Relaxed structures: LaZrSbO6

The amount of N in LaZrSbO6 was varied, by putting it in place of one O atom in cells of 27 and 9 atoms. In each cell the atoms and the lattice relaxed.

N substituting for O in LaZrSbO6 (P312), 5.56% N, spin-polarized, relaxed in HSE06:
27
Lattice="5.4526 -0.0187 5.1883 -2.6943 4.6917 5.1369 -2.6695 -4.6862 5.145" pbc="T T T"
O -1.642 -2.996 3.674
O 3.397 0.05 3.707
O -1.77 2.93 3.668
La 5.353 -0.025 5.129
La 0.034 0.026 5.161
O 1.728 -3.026 6.628
O -3.4 0.075 6.626
O 2.061 0.058 6.642
O -0.849 -1.665 6.669
O -1.009 1.644 6.664
O 1.819 2.909 6.655
Sb 0.051 -3.122 7.711
Zr 2.771 -1.58 7.743
Zr -2.647 -1.546 7.729
Sb -2.682 1.563 7.727
Sb 2.777 1.542 7.751
Zr 0.051 3.068 7.778
O -1.605 -2.994 8.821
O 0.997 -1.795 8.843
O 3.495 0.051 8.848
O -1.759 2.967 8.799
O -1.966 0.09 8.861
O 1.123 1.65 8.859
La 0.079 -0.049 10.325
N -3.401 0.074 11.694
O 1.748 -2.993 11.796
O 1.851 2.903 11.793

N substituting for O in LaZrSbO6 (P312), 5.56% N, spin-polarized, relaxed in PBEsol:
27
Lattice="5.4579 -0.0219 5.1414 -2.6999 4.6989 5.0907 -2.6703 -4.6915 5.0996" pbc="T T T"
O 0.934 -1.709 3.644
O -1.655 -2.996 3.664
O 3.404 0.041 3.702
O -1.763 2.94 3.658
La 0.036 0.036 5.114
La 5.37 -0.03 5.086
O 1.747 -3.031 6.542
O -3.415 0.068 6.549
O -0.855 -1.658 6.587
O 2.054 0.049 6.564
O -1.004 1.644 6.594
O 1.816 2.917 6.577
Sb 0.054 -3.134 7.632
Zr 2.771 -1.582 7.672
Zr -2.648 -1.548 7.653
Sb 2.779 1.541 7.684
Sb -2.693 1.568 7.658
Zr 0.05 3.075 7.713
O -1.614 -2.996 8.757
O 1 -1.793 8.776
O 3.505 0.039 8.789
O -1.974 0.085 8.811
O 1.114 1.65 8.8
La 0.068 -0.056 10.231
N -3.387 0.054 11.568
O 1.761 -2.998 11.67
O 1.844 2.914 11.667

N substituting for O in LaZrSbO6 (P312), 5.56% N, spin-polarized, relaxed in r2SCAN:
27
Lattice="5.4707 -0.0199 5.1803 -2.7041 4.7087 5.1289 -2.6775 -4.7024 5.1373" pbc="T T T"
O -1.647 -3.004 3.679
O 3.4 0.05 3.71
O -1.772 2.937 3.673
La 5.368 -0.027 5.122
La 0.039 0.03 5.152
O 1.735 -3.035 6.607
O -3.412 0.076 6.612
O 2.071 0.058 6.625
O 1.827 2.916 6.638
O -0.85 -1.67 6.653
O -1.015 1.647 6.651
Sb 0.052 -3.135 7.693
Zr 2.78 -1.586 7.732
Zr -2.655 -1.55 7.717
Sb 2.787 1.547 7.741
Sb -2.694 1.569 7.717
Zr 0.05 3.08 7.762
O -1.607 -3.001 8.812
O 1.002 -1.807 8.835
O 3.504 0.05 8.844
O -1.768 2.981 8.789
O -1.977 0.092 8.86
O 1.128 1.66 8.852
La 0.078 -0.053 10.307
N -3.403 0.07 11.662
O 1.754 -3.001 11.771
O 1.856 2.91 11.769

N substituting for O in LaZrSbO6 (P312), 16.7% N, spin-polarized, relaxed in HSE06:
9
Lattice="0.0782 -0.0179 5.1731 5.4695 -0.0496 0.0834 -2.7777 4.7355 -0.0585" pbc="T T T"
N 2.008 0.047 1.451
O 4.466 1.62 1.561
O 1.848 2.993 1.551
Sb 2.773 1.54 2.607
Zr 0.057 3.092 2.617
O 1.106 1.673 3.712
O 3.696 2.904 3.712
O 3.449 0.035 3.774
La 2.694 4.65 5.147

N substituting for O in LaZrSbO6 (P312), 16.7% N, spin-polarized, relaxed in PBEsol:
9
Lattice="0.0852 -0.02 5.0993 5.477 -0.0565 0.0895 -2.7874 4.7546 -0.0631" pbc="T T T"
N 2.029 0.023 1.409
O 4.492 1.619 1.525
O 1.848 3.008 1.508
Sb 2.773 1.534 2.564
Zr 0.054 3.107 2.574
O 1.097 1.683 3.682
O 3.7 2.915 3.677
O 3.442 0.026 3.769
La 2.702 4.664 5.074

N substituting for O in LaZrSbO6 (P312), 16.7% N, spin-polarized, relaxed in r2SCAN:
9
Lattice="0.0809 -0.0188 5.1563 5.4892 -0.053 0.0857 -2.7905 4.7562 -0.0603" pbc="T T T"
N 2.023 0.041 1.436
O 1.859 3.004 1.541
O 4.485 1.621 1.552
Sb 2.782 1.542 2.598
Zr 0.055 3.107 2.604
O 1.112 1.686 3.71
O 3.711 2.91 3.708
O 3.449 0.035 3.78
La 2.702 4.667 5.126
